Relaxed structures: Fm-3m Pd(110) on I-42d ZnGeAs2(110)

4 cells of Pd(110) on 1 of ZnGeAs2(110), with [1-11] along [1-11]; the film is strained by +2.6% and +1.3% in the plane and −1.6% along its normal. The learned potential PET-MAD placed the film on the substrate, for up to three pairs of terminations. DFT then relaxed up to 6 Å on each side of the interface, with the rest of the substrate held and the rest of the film rigid, and the same atoms of each slab alone.

The interface (As24Ge12Pd36Zn12), relaxed in r2SCAN+rVV10:
84
Lattice="6.8673 0 0 -2.2105 6.5018 0 0 0 48" pbc="T T F"
As 1.345 3.976 6.828
As 5.852 0.654 7.062
Zn -0.749 3.065 7.601
Ge 1.511 6.154 7.624
Zn 2.263 3.311 9.05
As 2.325 0.848 9.175
As 4.605 4.05 9.199
Ge -2.172 6.493 9.159
As 5.754 0.795 11.183
Ge 5.752 3.236 11.186
As 1.192 4.051 11.162
Zn 1.238 6.501 11.196
Zn 0 0 13.181
As 2.3 0.815 13.183
Ge 2.328 3.251 13.181
As 4.626 4.062 13.178
Ge 3.434 0 15.18
As 5.731 0.811 15.182
Zn -1.105 3.251 15.18
As 1.195 4.066 15.177
Ge 0 0 17.179
As 2.297 0.811 17.177
Zn 2.328 3.251 17.179
As 4.629 4.066 17.182
Zn 3.434 0 19.179
As 5.734 0.815 19.176
Ge -1.105 3.251 19.179
As 1.192 4.062 19.181
Zn 0 0 21.178
As 2.3 0.815 21.181
Ge 2.328 3.251 21.178
As 4.626 4.062 21.175
Ge 3.434 0 23.177
As 5.731 0.811 23.18
Zn -1.105 3.251 23.177
As 1.195 4.066 23.175
Zn 2.352 3.199 25.134
Ge 4.655 6.482 25.144
As 2.298 0.775 25.212
As 4.604 4.072 25.162
As 5.76 0.909 27.085
As 1.223 3.998 27.135
Ge -1.11 3.393 27.194
Zn 1.298 6.439 27.189
Zn 3.529 6.459 29.327
As 3.406 1.572 29.439
Ge 1.269 3.161 29.445
As -1.342 4.803 29.397
Pd 5.74 2.435 30.336
Pd 1.105 5.625 30.251
Pd 1.127 0.803 30.379
Pd 3.406 4.055 30.441
Pd -1.142 4.878 31.847
Pd 3.447 6.488 31.818
Pd 3.43 1.588 31.855
Pd 1.118 3.241 31.86
Pd 1.09 0.798 33.203
Pd 5.692 2.421 33.203
Pd 3.43 4.051 33.221
Pd 1.159 5.669 33.184
Pd 3.385 1.602 34.538
Pd 1.127 3.241 34.546
Pd -1.145 4.864 34.545
Pd 3.451 6.491 34.541
Pd 1.092 0.801 35.915
Pd 5.69 2.427 35.915
Pd 3.421 4.052 35.915
Pd 1.151 5.678 35.915
Pd 3.393 1.615 37.235
Pd 1.123 3.241 37.235
Pd -1.146 4.866 37.235
Pd 3.452 6.492 37.235
Pd 1.098 0.802 38.575
Pd 5.696 2.428 38.575
Pd 3.426 4.053 38.575
Pd 1.157 5.679 38.575
Pd 3.399 1.613 39.974
Pd 1.13 3.239 39.974
Pd -1.14 4.864 39.974
Pd 3.458 6.49 39.974
Pd 1.101 0.8 41.195
Pd 5.699 2.425 41.195
Pd 3.429 4.051 41.195
Pd 1.16 5.676 41.195

The strained slab of Fm-3m Pd(110) alone (Pd36), relaxed in r2SCAN+rVV10:
36
Lattice="6.8673 0 0 -2.2105 6.5018 0 0 0 24" pbc="T T F"
Pd 1.101 0.799 6.727
Pd 5.699 2.424 6.726
Pd 3.427 4.047 6.726
Pd 1.157 5.673 6.726
Pd 3.399 1.61 7.911
Pd 1.128 3.236 7.912
Pd -1.143 4.862 7.911
Pd 3.456 6.487 7.909
Pd 1.095 0.798 9.336
Pd 5.693 2.423 9.335
Pd 3.424 4.049 9.336
Pd 1.154 5.675 9.335
Pd 3.393 1.611 10.652
Pd 1.123 3.236 10.652
Pd -1.146 4.862 10.652
Pd 3.452 6.487 10.651
Pd 1.094 0.798 12.01
Pd 5.692 2.423 12.01
Pd 3.422 4.049 12.01
Pd 1.153 5.674 12.01
Pd 3.394 1.612 13.33
Pd 1.125 3.237 13.33
Pd -1.145 4.863 13.33
Pd 3.453 6.488 13.33
Pd 1.1 0.799 14.67
Pd 5.697 2.425 14.67
Pd 3.428 4.05 14.67
Pd 1.158 5.676 14.67
Pd 3.401 1.61 16.069
Pd 1.131 3.235 16.069
Pd -1.138 4.861 16.069
Pd 3.46 6.486 16.069
Pd 1.102 0.797 17.29
Pd 5.7 2.422 17.29
Pd 3.431 4.048 17.29
Pd 1.161 5.673 17.29
